Relaxed structures from a DFT study of an adlayer of cod on Rh(211)

They can include metastable forms and reference structures, such as a clean host or a free molecule. Learned potentials proposed many of the starting structures, and made any amorphous part.

A slab (C40H60Rh120), relaxed in rev-vdW-DF2 with the first 60 atoms held:
220
Lattice="13.4753 0 0 -2.6951 13.2031 0 0 0 27.5" pbc="T T F"
Rh 6.738 0 6
Rh -0.27 1.32 6
Rh 6.199 2.641 6
Rh -0.808 3.961 6
Rh 5.66 5.281 6
Rh -1.347 6.601 6
Rh 5.121 7.922 6
Rh -1.887 9.242 6
Rh 4.582 10.562 6
Rh -2.426 11.883 6
Rh 2.156 0.44 6.778
Rh 8.624 1.76 6.778
Rh 1.617 3.081 6.778
Rh 8.085 4.401 6.778
Rh 1.078 5.721 6.778
Rh 7.546 7.042 6.778
Rh 0.539 8.362 6.778
Rh 7.007 9.682 6.778
Rh 0 11.002 6.778
Rh 6.468 12.323 6.778
Rh 11.05 0.88 7.556
Rh 4.043 2.2 7.556
Rh 10.511 3.521 7.556
Rh 3.504 4.841 7.556
Rh 9.972 6.161 7.556
Rh 2.965 7.482 7.556
Rh 9.433 8.802 7.556
Rh 2.426 10.122 7.556
Rh 8.894 11.443 7.556
Rh 1.887 12.763 7.556
Rh 0 0 8.334
Rh 6.468 1.32 8.334
Rh -0.539 2.641 8.334
Rh 5.929 3.961 8.334
Rh -1.078 5.281 8.334
Rh 5.39 6.601 8.334
Rh -1.617 7.922 8.334
Rh 4.851 9.242 8.334
Rh -2.156 10.562 8.334
Rh 4.312 11.883 8.334
Rh 8.894 0.44 9.112
Rh 1.887 1.76 9.112
Rh 8.355 3.081 9.112
Rh 1.347 4.401 9.112
Rh 7.816 5.721 9.112
Rh 0.808 7.042 9.112
Rh 7.277 8.362 9.112
Rh 0.27 9.682 9.112
Rh 6.738 11.002 9.112
Rh -0.269 12.323 9.112
Rh 4.312 0.88 9.89
Rh 10.78 2.2 9.89
Rh 3.773 3.521 9.89
Rh 10.241 4.841 9.89
Rh 3.234 6.161 9.89
Rh 9.702 7.482 9.89
Rh 2.695 8.802 9.89
Rh 9.163 10.122 9.89
Rh 2.156 11.443 9.89
Rh 8.624 12.763 9.89
Rh 6.182 2.637 10.647
Rh 12.643 3.949 10.649
Rh 12.107 6.592 10.643
Rh 5.1 7.917 10.644
Rh 13.178 1.315 10.658
Rh 5.635 5.277 10.658
Rh 11.571 9.237 10.65
Rh 4.555 10.565 10.652
Rh 11.026 11.877 10.65
Rh 4.023 13.198 10.658
Rh 2.13 0.434 11.396
Rh 8.608 1.758 11.406
Rh 1.599 3.073 11.399
Rh 8.072 4.396 11.401
Rh 1.058 5.705 11.398
Rh 7.528 7.033 11.383
Rh 0.521 8.355 11.394
Rh 6.979 9.682 11.391
Rh -0.022 10.995 11.394
Rh 6.451 12.325 11.398
Rh 11.048 0.879 12.247
Rh 4.051 2.203 12.195
Rh 10.524 3.51 12.231
Rh 3.501 4.836 12.239
Rh 9.983 6.181 12.221
Rh 2.97 7.48 12.177
Rh 9.425 8.801 12.185
Rh 2.431 10.116 12.227
Rh 8.891 11.449 12.225
Rh 1.884 12.768 12.219
Rh 6.479 1.325 13.016
Rh -0.527 2.635 13.03
Rh 5.934 3.969 13.002
Rh -1.069 5.264 13
Rh 5.396 6.606 13.021
Rh -1.615 7.933 12.976
Rh 4.843 9.251 12.998
Rh -2.157 10.564 13.029
Rh 4.305 11.89 13.034
Rh 10.775 13.2 13.007
Rh 7.218 8.364 13.643
Rh 8.856 0.431 13.703
Rh 1.856 1.749 13.7
Rh 8.349 3.098 13.702
Rh 1.327 4.376 13.705
Rh 7.797 5.71 13.684
Rh 0.8 7.028 13.678
Rh 0.242 9.669 13.686
Rh 6.689 10.995 13.696
Rh -0.31 12.323 13.686
Rh 4.251 0.856 14.418
Rh 2.674 8.8 14.419
Rh 9.063 10.1 14.403
Rh 10.734 2.17 14.526
Rh 3.799 3.5 14.488
Rh 10.214 4.898 14.468
Rh 3.161 6.146 14.494
Rh 2.063 11.427 14.504
Rh 8.586 12.741 14.515
Rh 9.64 7.496 14.588
H -1.155 7.268 15.084
C 11.424 7.292 15.748
H 0.296 1.052 15.865
H 7.003 4.033 16.012
H 7.413 7.335 16.105
H -1.506 9.301 16.062
H 10.403 11.842 16.092
H 6.648 2.298 16.168
H 12.012 5.285 16.152
C 11.108 5.925 16.173
C 3.41 7.352 16.248
H 8.586 0.53 16.254
C 4.906 3.57 16.283
H 2.812 8.318 16.334
H 8.325 9.454 16.254
C 9.725 12.675 16.335
H 4.441 1.504 16.408
C 3.951 2.511 16.4
C 8.473 7.348 16.392
H 5.349 8.293 16.45
C 9.08 8.643 16.4
C 9.93 2.175 16.537
H 9.232 3.022 16.466
C 6.36 3.3 16.537
H 11.463 3.608 16.524
C 2.596 6.202 16.527
H 0.593 7.025 16.483
C 1.364 11.101 16.504
C 2.583 11.834 16.522
H -0.173 12.642 16.536
C 11.297 2.536 16.599
C 13.187 0.697 16.74
H 4.614 4.531 16.721
C 11.56 8.483 16.683
H 1.448 10.031 16.728
H 8.224 11.225 16.665
C 8.4 12.303 16.668
H 2.483 12.918 16.683
H 5.324 6.562 16.838
C 4.749 7.5 16.929
H 4.715 11.815 16.878
H 8.262 5.334 16.955
H 3.129 5.378 17.005
H 3.941 10.229 16.997
H -0.736 11.034 17.029
C 9.25 0.933 17.051
C 1.231 6.401 17.132
C 0.117 11.727 17.086
H 2.085 3.346 17.155
C 3.801 11.298 17.214
H 0.714 5.434 17.268
C 8.823 6.208 17.319
C 10.245 8.956 17.314
C 12.436 1.876 17.353
C 2.845 2.597 17.434
H 0.47 0.367 17.479
H 2.324 1.631 17.509
H -0.282 2.661 17.522
C 10.3 5.799 17.456
H -1.158 8.265 17.465
H 10.291 10.039 17.509
C 7.422 13.002 17.593
H 10.331 4.763 17.829
H 8.564 1.243 17.865
H 6.727 12.228 17.958
C 6.576 3.415 18.074
H 10.798 6.409 18.235
H 7.659 3.43 18.283
H 8.412 6.438 18.325
H 1.665 8.187 18.283
H 10.078 8.473 18.293
H 12.075 1.598 18.358
H 6.188 4.401 18.393
C 4.526 7.855 18.428
H 10.657 0.152 18.488
C 1.429 7.131 18.498
H 3.934 8.781 18.459
H 1.099 12.985 18.528
C 0.445 12.101 18.56
H 3.781 4.049 18.736
C 3.594 11.54 18.744
C 3.471 2.995 18.804
C 5.94 2.317 18.891
H 5.505 8.095 18.877
H 3.427 12.622 18.879
H 0.48 7.123 19.061
H -0.479 12.396 19.087
C 4.646 2.146 19.213
H 6.64 1.565 19.275
C 2.529 6.518 19.327
C 3.843 6.801 19.268
C 1.139 10.993 19.31
H 4.533 11.298 19.272
C 2.462 10.758 19.377
H 2.688 2.946 19.58
H 4.41 1.28 19.84
H 0.483 10.28 19.824
H 4.506 6.201 19.903
H 2.223 5.704 19.994
H 2.767 9.88 19.957

A slab (C40H60Rh120), relaxed in rev-vdW-DF2 with the first 60 atoms held:
220
Lattice="13.4753 0 0 -2.6951 13.2031 0 0 0 27.5" pbc="T T F"
Rh 6.738 0 6
Rh -0.27 1.32 6
Rh 6.199 2.641 6
Rh -0.808 3.961 6
Rh 5.66 5.281 6
Rh -1.347 6.601 6
Rh 5.121 7.922 6
Rh -1.887 9.242 6
Rh 4.582 10.562 6
Rh -2.426 11.883 6
Rh 2.156 0.44 6.778
Rh 8.624 1.76 6.778
Rh 1.617 3.081 6.778
Rh 8.085 4.401 6.778
Rh 1.078 5.721 6.778
Rh 7.546 7.042 6.778
Rh 0.539 8.362 6.778
Rh 7.007 9.682 6.778
Rh 0 11.002 6.778
Rh 6.468 12.323 6.778
Rh 11.05 0.88 7.556
Rh 4.043 2.2 7.556
Rh 10.511 3.521 7.556
Rh 3.504 4.841 7.556
Rh 9.972 6.161 7.556
Rh 2.965 7.482 7.556
Rh 9.433 8.802 7.556
Rh 2.426 10.122 7.556
Rh 8.894 11.443 7.556
Rh 1.887 12.763 7.556
Rh 0 0 8.334
Rh 6.468 1.32 8.334
Rh -0.539 2.641 8.334
Rh 5.929 3.961 8.334
Rh -1.078 5.281 8.334
Rh 5.39 6.601 8.334
Rh -1.617 7.922 8.334
Rh 4.851 9.242 8.334
Rh -2.156 10.562 8.334
Rh 4.312 11.883 8.334
Rh 8.894 0.44 9.112
Rh 1.887 1.76 9.112
Rh 8.355 3.081 9.112
Rh 1.347 4.401 9.112
Rh 7.816 5.721 9.112
Rh 0.808 7.042 9.112
Rh 7.277 8.362 9.112
Rh 0.27 9.682 9.112
Rh 6.738 11.002 9.112
Rh -0.269 12.323 9.112
Rh 4.312 0.88 9.89
Rh 10.78 2.2 9.89
Rh 3.773 3.521 9.89
Rh 10.241 4.841 9.89
Rh 3.234 6.161 9.89
Rh 9.702 7.482 9.89
Rh 2.695 8.802 9.89
Rh 9.163 10.122 9.89
Rh 2.156 11.443 9.89
Rh 8.624 12.763 9.89
Rh 6.178 2.631 10.644
Rh 12.647 3.952 10.646
Rh 12.111 6.596 10.642
Rh 5.103 7.917 10.647
Rh 13.179 1.316 10.657
Rh 5.631 5.277 10.657
Rh 11.565 9.24 10.654
Rh 4.56 10.56 10.656
Rh 11.024 11.877 10.653
Rh 4.023 13.193 10.658
Rh 2.13 0.433 11.396
Rh 8.607 1.75 11.398
Rh 1.6 3.075 11.399
Rh 8.061 4.393 11.386
Rh 1.059 5.708 11.398
Rh 7.527 7.035 11.389
Rh 0.524 8.357 11.394
Rh 6.99 9.672 11.419
Rh -0.025 10.994 11.4
Rh 6.457 12.319 11.404
Rh 11.049 0.89 12.247
Rh 4.047 2.201 12.198
Rh 10.513 3.521 12.203
Rh 3.498 4.837 12.24
Rh 9.978 6.175 12.193
Rh 2.972 7.482 12.179
Rh 9.437 8.801 12.207
Rh 2.434 10.117 12.231
Rh 8.894 11.465 12.231
Rh 1.883 12.763 12.216
Rh 13.471 -0.001 13.007
Rh 6.479 1.317 13.019
Rh -0.528 2.645 13.023
Rh 5.918 3.956 12.995
Rh -1.063 5.279 13.004
Rh 5.395 6.599 13.02
Rh -1.615 7.932 12.977
Rh 4.856 9.245 13.006
Rh 11.305 10.567 13.038
Rh 4.319 11.883 13.038
Rh 8.865 0.433 13.705
Rh 1.855 1.749 13.701
Rh 8.332 3.086 13.676
Rh 1.327 4.378 13.703
Rh 7.784 5.676 13.663
Rh 0.785 7.036 13.677
Rh 7.25 8.344 13.684
Rh 0.242 9.669 13.693
Rh 6.717 11.001 13.706
Rh -0.307 12.321 13.69
Rh 4.25 0.86 14.413
Rh 10.203 4.838 14.398
Rh 2.666 8.805 14.425
Rh 10.725 2.216 14.511
Rh 3.792 3.501 14.497
Rh 3.149 6.151 14.495
Rh 9.059 10.07 14.495
Rh 2.082 11.43 14.5
Rh 8.609 12.786 14.521
Rh 9.649 7.469 14.568
H -1.314 7.76 15.433
H 7.153 7.843 15.728
H 0.276 1.329 15.804
H 6.989 4.118 15.98
H 11.382 5.669 16.016
C 11.218 7.774 16.005
C 8.213 7.845 16.106
H 10.451 12.099 16.137
H 6.641 2.393 16.224
H -1.984 9.838 16.236
H 8.582 0.686 16.302
C 4.893 3.659 16.29
C 10.669 6.485 16.27
H 0.438 6.972 16.269
C 3.269 7.382 16.252
H 2.634 8.333 16.305
C 9.756 12.927 16.348
H 9.177 3.183 16.396
C 8.607 9.228 16.422
H 4.437 1.595 16.475
C 9.898 2.359 16.502
C 3.952 2.598 16.456
C 11.255 2.769 16.548
C 6.352 3.411 16.545
H 11.383 3.852 16.458
C 2.461 6.216 16.488
C 1.468 11.222 16.541
C 2.701 11.926 16.468
H -0.063 12.775 16.542
H 5.166 8.368 16.603
H 2.635 13.022 16.564
C 13.191 0.981 16.699
H 4.592 4.636 16.685
H 7.744 5.862 16.705
H 7.715 9.835 16.674
H 8.294 11.47 16.721
H 4.849 11.867 16.731
C 8.446 12.543 16.707
H 1.544 10.164 16.816
C 11.117 9.007 16.862
H 2.98 5.409 17.012
C 1.045 6.388 16.984
H 5.142 6.648 17.035
C 4.541 7.574 17.044
H 4.036 10.318 17.002
C 9.251 1.127 17.073
H 0.549 5.408 17.1
C 8.305 6.709 17.128
C 3.937 11.404 17.144
C 0.255 11.9 17.139
H 2.079 3.435 17.198
H -0.601 11.208 17.175
C 12.425 2.16 17.299
H 0.497 0.69 17.429
H -0.309 2.966 17.428
C 9.736 6.237 17.439
C 9.741 9.397 17.421
C 2.855 2.711 17.496
C 10.159 0.035 17.628
H 2.351 1.741 17.618
H 9.722 5.163 17.684
H -1.636 8.903 17.701
H 9.795 10.445 17.757
H 8.577 1.451 17.891
H 6.799 12.453 18.026
C 6.58 3.603 18.073
H 7.778 7.009 18.058
H 1.325 8.215 18.123
H 12.092 1.901 18.319
H 7.664 3.645 18.271
H 6.178 4.596 18.349
H 10.135 6.749 18.334
C 1.101 7.156 18.342
H 9.51 8.808 18.329
H 4.025 0.033 18.436
H 3.522 8.862 18.435
H 10.702 0.427 18.504
C 4.161 7.968 18.5
C 0.66 12.373 18.562
H 3.784 4.228 18.728
C 3.806 11.762 18.659
H 3.672 12.856 18.722
C 3.487 3.174 18.842
H 0.106 7.131 18.817
C 5.966 2.535 18.947
H 5.078 8.276 19.031
H -0.233 12.73 19.106
H 4.761 11.532 19.161
C 4.676 2.359 19.283
C 2.144 6.591 19.271
C 3.449 6.911 19.309
H 6.679 1.814 19.363
C 2.686 11.06 19.4
C 1.365 11.313 19.367
H 2.71 3.15 19.625
H 4.455 1.517 19.947
H 1.807 5.779 19.926
H 4.079 6.343 20.003
H 3.001 10.232 20.044
H 0.721 10.66 19.968

A slab (C48H72Rh120), relaxed in rev-vdW-DF2 with the first 60 atoms held:
240
Lattice="13.4753 0 0 -2.6951 13.2031 0 0 0 27.5" pbc="T T F"
Rh 6.738 0 6
Rh -0.27 1.32 6
Rh 6.199 2.641 6
Rh -0.808 3.961 6
Rh 5.66 5.281 6
Rh -1.347 6.601 6
Rh 5.121 7.922 6
Rh -1.887 9.242 6
Rh 4.582 10.562 6
Rh -2.426 11.883 6
Rh 2.156 0.44 6.778
Rh 8.624 1.76 6.778
Rh 1.617 3.081 6.778
Rh 8.085 4.401 6.778
Rh 1.078 5.721 6.778
Rh 7.546 7.042 6.778
Rh 0.539 8.362 6.778
Rh 7.007 9.682 6.778
Rh 0 11.002 6.778
Rh 6.468 12.323 6.778
Rh 11.05 0.88 7.556
Rh 4.043 2.2 7.556
Rh 10.511 3.521 7.556
Rh 3.504 4.841 7.556
Rh 9.972 6.161 7.556
Rh 2.965 7.482 7.556
Rh 9.433 8.802 7.556
Rh 2.426 10.122 7.556
Rh 8.894 11.443 7.556
Rh 1.887 12.763 7.556
Rh 0 0 8.334
Rh 6.468 1.32 8.334
Rh -0.539 2.641 8.334
Rh 5.929 3.961 8.334
Rh -1.078 5.281 8.334
Rh 5.39 6.601 8.334
Rh -1.617 7.922 8.334
Rh 4.851 9.242 8.334
Rh -2.156 10.562 8.334
Rh 4.312 11.883 8.334
Rh 8.894 0.44 9.112
Rh 1.887 1.76 9.112
Rh 8.355 3.081 9.112
Rh 1.347 4.401 9.112
Rh 7.816 5.721 9.112
Rh 0.808 7.042 9.112
Rh 7.277 8.362 9.112
Rh 0.27 9.682 9.112
Rh 6.738 11.002 9.112
Rh -0.269 12.323 9.112
Rh 4.312 0.88 9.89
Rh 10.78 2.2 9.89
Rh 3.773 3.521 9.89
Rh 10.241 4.841 9.89
Rh 3.234 6.161 9.89
Rh 9.702 7.482 9.89
Rh 2.695 8.802 9.89
Rh 9.163 10.122 9.89
Rh 2.156 11.443 9.89
Rh 8.624 12.763 9.89
Rh 12.112 6.596 10.65
Rh 11.586 9.234 10.648
Rh 4.569 10.551 10.636
Rh 11.03 11.877 10.644
Rh 13.193 1.316 10.655
Rh 6.175 2.638 10.654
Rh 12.65 3.956 10.653
Rh 5.644 5.284 10.665
Rh 5.114 7.902 10.661
Rh 4.015 13.199 10.661
Rh 2.15 0.436 11.406
Rh 8.605 1.757 11.377
Rh 1.596 3.085 11.417
Rh 8.061 4.409 11.403
Rh 1.055 5.723 11.415
Rh 7.511 7.036 11.412
Rh 0.518 8.351 11.414
Rh 6.998 9.658 11.407
Rh -0.027 10.999 11.408
Rh 6.444 12.306 11.391
Rh 11.048 0.879 12.195
Rh 4.051 2.2 12.219
Rh 10.511 3.498 12.2
Rh 3.505 4.85 12.197
Rh 9.962 6.19 12.201
Rh 2.958 7.486 12.206
Rh 9.434 8.787 12.214
Rh 2.434 10.129 12.184
Rh 8.899 11.451 12.194
Rh 1.888 12.765 12.264
Rh 6.462 1.319 13.041
Rh 12.893 2.612 13.007
Rh 5.918 3.941 13
Rh 12.364 5.258 12.987
Rh 11.831 7.916 13
Rh 4.866 9.246 12.963
Rh 11.313 10.555 13.012
Rh 4.33 11.885 12.998
Rh -2.679 13.199 13.02
Rh 5.413 6.543 13.252
Rh 8.322 3.046 13.642
Rh 8.864 0.421 13.663
Rh 1.869 1.713 13.673
Rh 1.286 4.385 13.725
Rh 7.859 5.731 13.738
Rh 0.228 9.691 13.691
Rh 6.754 11 13.689
Rh -0.278 12.297 13.719
Rh 0.711 7.003 13.762
Rh 7.279 8.356 13.777
Rh 10.248 4.836 14.4
Rh 2.645 8.819 14.378
Rh 8.6 12.76 14.41
Rh 3.668 3.577 14.479
Rh 3.039 6.179 14.538
Rh 9.164 10.142 14.479
Rh 2.244 11.439 14.517
Rh 4.26 0.885 14.582
Rh 10.602 2.172 14.646
Rh 9.74 7.598 14.699
H 5.447 8.857 15.34
C 5.455 6.764 15.37
H 0.787 2.607 15.478
H 4.351 7.066 15.538
C 6.172 8.046 15.54
H -1.711 8.864 15.641
C 1.03 3.68 15.691
H 6.747 3.901 15.724
H 8.984 4.584 15.824
C 8.217 5.427 15.765
H 12.431 3.845 15.879
C 0.57 6.764 15.874
H 0.13 7.781 15.92
H 12.088 5.998 16.06
H 5.309 10.44 16.056
H 10.698 12.155 16.138
H 9.185 0.462 16.204
C 2.385 3.767 16.232
H 5.386 12.191 16.176
C 6.961 4.797 16.333
H 4.849 4.934 16.259
C 1.978 6.776 16.295
C 10.85 8.738 16.252
H 3.238 9.322 16.27
C 10.156 10.05 16.318
C 2.567 10.223 16.31
C 3.386 11.396 16.312
H 8.67 2.681 16.398
H 2.776 2.752 16.353
C -0.158 4.271 16.39
C 5.688 5.643 16.372
C 8.833 6.624 16.368
H 2.287 7.821 16.415
H -1.414 11.083 16.389
C 10.036 1.104 16.467
C 4.89 1.593 16.514
H 6.955 2.154 16.527
C -0.388 5.783 16.484
C 9.713 2.471 16.645
H 4.575 2.637 16.644
C 4.861 11.303 16.565
H 8.719 12.666 16.607
C 3.884 0.6 16.698
H 12.3 2.116 16.745
H 7.339 9.388 16.679
C 11.017 11.261 16.704
C 6.917 8.377 16.811
H 6.722 0.472 16.944
H 9.749 6.309 16.883
H 2.98 12.218 16.898
H 1.562 12.803 16.884
H 9.261 10.019 16.971
H 13.28 0.733 17.076
H 1.859 1.416 17.139
C 6.287 1.468 17.059
C 11.14 0.383 17.186
H 0.653 10.816 17.154
C 8 7.434 17.338
H 1.004 9.102 17.324
C 1.468 10.101 17.349
C 12.383 1.256 17.426
H -0.157 3.86 17.421
H 7.169 4.441 17.367
H 5.572 6.095 17.378
H 11.213 3.829 17.513
C 2.632 4.533 17.513
C 2.46 6.061 17.542
C 2.653 0.788 17.566
H -0.453 6.04 17.561
H 10.994 7 17.613
H -1.124 8.076 17.607
C 11.25 8.065 17.593
H 6.153 8.476 17.605
C 10.23 3.398 17.737
H -0.488 13 17.725
H 9.541 4.255 17.78
H 3.422 6.518 17.826
H 3.644 4.295 17.878
H 7.538 6.708 18.038
H 8.673 8.031 17.963
C 5.094 11.219 18.106
H 8.059 13.179 18.143
C 10.936 11.578 18.232
H 1.944 4.088 18.261
H 6.179 11.304 18.289
H 1.761 6.33 18.361
H -2.415 12.655 18.377
C 6.235 1.862 18.565
H 5.733 2.845 18.642
H 9.909 11.353 18.573
H 4.631 12.113 18.559
H 3.423 2.429 18.747
C 12.568 1.703 18.849
H 9.852 9.224 18.85
C 4.582 9.973 18.798
C 2.065 10.386 18.751
H 2.282 11.463 18.809
C 3.104 1.394 18.927
H 7.267 2.01 18.927
C 10.804 8.68 18.947
H 5.358 9.286 19.146
C 3.314 9.611 19.061
C -1.542 10.889 19.116
H 9.556 1.95 19.236
C 10.286 2.779 19.161
H 0.054 1.472 19.318
C 5.543 0.849 19.445
C -1.62 9.605 19.477
H 1.299 10.171 19.513
H -0.701 11.491 19.475
C 4.224 0.643 19.595
H 2.238 1.44 19.609
C 11.649 2.32 19.606
H 3.171 8.647 19.565
H 10.624 7.861 19.662
H 9.933 3.537 19.879
H 6.21 0.19 20.012
H -0.845 9.171 20.119
H 1.226 13.034 20.265
H 11.911 2.537 20.646

A slab (C48H72Rh120), relaxed in rev-vdW-DF2 with the first 60 atoms held:
240
Lattice="13.4753 0 0 -2.6951 13.2031 0 0 0 27.5" pbc="T T F"
Rh 6.738 0 6
Rh -0.27 1.32 6
Rh 6.199 2.641 6
Rh -0.808 3.961 6
Rh 5.66 5.281 6
Rh -1.347 6.601 6
Rh 5.121 7.922 6
Rh -1.887 9.242 6
Rh 4.582 10.562 6
Rh -2.426 11.883 6
Rh 2.156 0.44 6.778
Rh 8.624 1.76 6.778
Rh 1.617 3.081 6.778
Rh 8.085 4.401 6.778
Rh 1.078 5.721 6.778
Rh 7.546 7.042 6.778
Rh 0.539 8.362 6.778
Rh 7.007 9.682 6.778
Rh 0 11.002 6.778
Rh 6.468 12.323 6.778
Rh 11.05 0.88 7.556
Rh 4.043 2.2 7.556
Rh 10.511 3.521 7.556
Rh 3.504 4.841 7.556
Rh 9.972 6.161 7.556
Rh 2.965 7.482 7.556
Rh 9.433 8.802 7.556
Rh 2.426 10.122 7.556
Rh 8.894 11.443 7.556
Rh 1.887 12.763 7.556
Rh 0 0 8.334
Rh 6.468 1.32 8.334
Rh -0.539 2.641 8.334
Rh 5.929 3.961 8.334
Rh -1.078 5.281 8.334
Rh 5.39 6.601 8.334
Rh -1.617 7.922 8.334
Rh 4.851 9.242 8.334
Rh -2.156 10.562 8.334
Rh 4.312 11.883 8.334
Rh 8.894 0.44 9.112
Rh 1.887 1.76 9.112
Rh 8.355 3.081 9.112
Rh 1.347 4.401 9.112
Rh 7.816 5.721 9.112
Rh 0.808 7.042 9.112
Rh 7.277 8.362 9.112
Rh 0.27 9.682 9.112
Rh 6.738 11.002 9.112
Rh -0.269 12.323 9.112
Rh 4.312 0.88 9.89
Rh 10.78 2.2 9.89
Rh 3.773 3.521 9.89
Rh 10.241 4.841 9.89
Rh 3.234 6.161 9.89
Rh 9.702 7.482 9.89
Rh 2.695 8.802 9.89
Rh 9.163 10.122 9.89
Rh 2.156 11.443 9.89
Rh 8.624 12.763 9.89
Rh 6.177 2.631 10.649
Rh 12.644 3.956 10.646
Rh 5.633 5.28 10.641
Rh 11.568 9.234 10.646
Rh 4.558 10.552 10.643
Rh 11.031 11.879 10.645
Rh 4.022 13.196 10.645
Rh 13.181 1.316 10.659
Rh 12.109 6.596 10.652
Rh 5.091 7.914 10.667
Rh 2.139 0.439 11.384
Rh 8.621 1.749 11.399
Rh 1.599 3.076 11.399
Rh 8.058 4.386 11.398
Rh 1.057 5.719 11.403
Rh 7.523 7.03 11.392
Rh 0.522 8.352 11.404
Rh 6.98 9.672 11.397
Rh -0.02 10.994 11.397
Rh 6.442 12.316 11.403
Rh 4.056 2.192 12.243
Rh 10.521 3.525 12.22
Rh 3.506 4.85 12.201
Rh 9.971 6.158 12.183
Rh 9.432 8.795 12.214
Rh 2.428 10.124 12.209
Rh 8.899 11.439 12.184
Rh 1.891 12.776 12.199
Rh 11.061 0.87 12.254
Rh 2.956 7.487 12.265
Rh 0.021 0.006 13.015
Rh 6.476 1.317 12.965
Rh 12.932 2.648 13.011
Rh 5.938 3.967 12.991
Rh -1.07 5.277 13.018
Rh 5.394 6.6 13.032
Rh 11.855 7.929 13.02
Rh 4.838 9.241 13.016
Rh -2.15 10.557 12.995
Rh 4.32 11.88 13.007
Rh 8.902 0.415 13.705
Rh 1.857 1.76 13.675
Rh 8.349 3.072 13.692
Rh 1.324 4.391 13.693
Rh 7.786 5.704 13.692
Rh 0.767 7.026 13.708
Rh 7.235 8.336 13.684
Rh 0.238 9.683 13.696
Rh 6.694 10.988 13.692
Rh -0.267 12.347 13.652
Rh 3.691 3.521 14.424
Rh 10.188 4.827 14.415
Rh 9.066 10.048 14.411
Rh 2.099 11.44 14.405
Rh 10.758 2.213 14.528
Rh 3.223 6.149 14.517
Rh 9.664 7.49 14.484
Rh 8.663 12.677 14.495
Rh 2.594 8.818 14.554
Rh 4.322 0.893 14.76
H 7.087 1.226 15.197
H 5.782 3.166 15.559
C 6.214 1.114 15.868
H -0.944 7.059 15.931
H 11.277 10.763 15.949
H -1.497 12.378 15.88
H -0.018 1.625 16.134
C 5.429 2.265 16.096
H 5.273 8.623 16.113
H 2.019 0.767 16.239
H 3.191 10.851 16.24
H 0.677 11.96 16.234
C 9.837 12.344 16.236
H 10.471 5.525 16.305
C 9.78 6.414 16.331
C 3.408 9.768 16.252
H 5.462 10.36 16.277
H 9.04 10.37 16.281
C 8.71 11.467 16.296
C 11.66 2.841 16.351
H 0.269 3.33 16.416
H 3.303 4.193 16.45
C 10.498 7.646 16.413
C -2.259 11.772 16.4
C 3.067 0.858 16.532
H 11.453 3.905 16.524
H 5.82 4.837 16.511
C 3.012 5.262 16.452
C 4.105 6.169 16.457
H 4.246 12.419 16.461
C 1.191 12.899 16.508
H 6.197 6.551 16.552
C 4.853 9.507 16.622
C 10.583 1.965 16.656
C -0.39 2.494 16.701
C -1.506 7.607 16.713
H -1.101 8.63 16.727
C 2.334 8.972 16.738
H 12.428 0.085 16.774
H 3.879 7.167 16.822
C 6.38 0.05 16.915
H 10.845 0.926 16.86
C 5.478 5.8 16.913
H 1.197 6.355 16.925
H 9.969 8.448 16.944
H 8.006 5.355 16.964
H 2.583 7.962 17.049
H 9.165 3.448 17.334
C 1.805 5.531 17.329
C 8.655 6.178 17.299
H 7.009 12.468 17.256
H 8.576 1.784 17.448
C 4.777 2.481 17.441
H 2.619 2.757 17.388
H 1.146 4.652 17.364
H 8.036 7.087 17.386
H 0.923 10.503 17.39
H 7.037 10.709 17.4
C 7.674 11.601 17.401
C 3.344 1.943 17.537
C 2.342 12.771 17.479
C 9.472 2.416 17.56
H 4.753 3.55 17.648
H 7.022 0.432 17.735
C 1.306 9.521 17.691
H 0.438 8.855 17.755
H 2.452 11.727 17.765
H 12.028 5.787 17.882
C -1.972 11.703 17.927
C -1.301 6.865 18.073
H -0.899 11.513 18.085
H 5.418 2.048 18.229
C -0.34 2.195 18.227
C 4.944 9.306 18.158
H 4.792 0.095 18.415
H 12.673 1.207 18.381
H -0.255 6.982 18.394
H 4.397 8.382 18.39
H 5.997 9.132 18.444
H -2.184 12.689 18.372
H 9.991 4.986 18.465
C 5.508 5.809 18.483
H 3.14 1.551 18.555
H 0.71 2.105 18.553
C 10.707 10.612 18.591
C 9.281 5.801 18.665
H 2.78 6.872 18.71
H 11.254 9.679 18.736
H 6.536 5.575 18.792
C 2.285 5.891 18.761
H 5.332 6.844 18.809
C 8.41 11.709 18.765
H 8.916 12.685 18.818
C 9.412 10.602 18.947
C 9.988 2.284 19.032
C 4.359 10.405 18.995
C 12.42 3.186 19.107
C 1.914 9.58 19.138
H 10.29 1.231 19.175
C 11.266 7.305 19.19
C 4.58 4.892 19.258
H 8.503 5.375 19.321
H 5.043 11.211 19.288
C 11.119 3.205 19.447
C 3.242 4.916 19.384
H 1.407 6.013 19.418
C 10.01 6.883 19.416
H 2.195 8.552 19.416
H 9.019 9.662 19.353
C 3.083 10.507 19.406
H -0.431 3.981 19.533
H 7.665 11.69 19.58
H 9.136 2.452 19.712
H 5.093 4.099 19.813
H 1.092 9.857 19.821
H 11.67 8.059 19.875
H 2.791 4.136 20.009
H 2.841 11.382 20.017
H 10.828 4.003 20.137
H 9.471 7.333 20.258
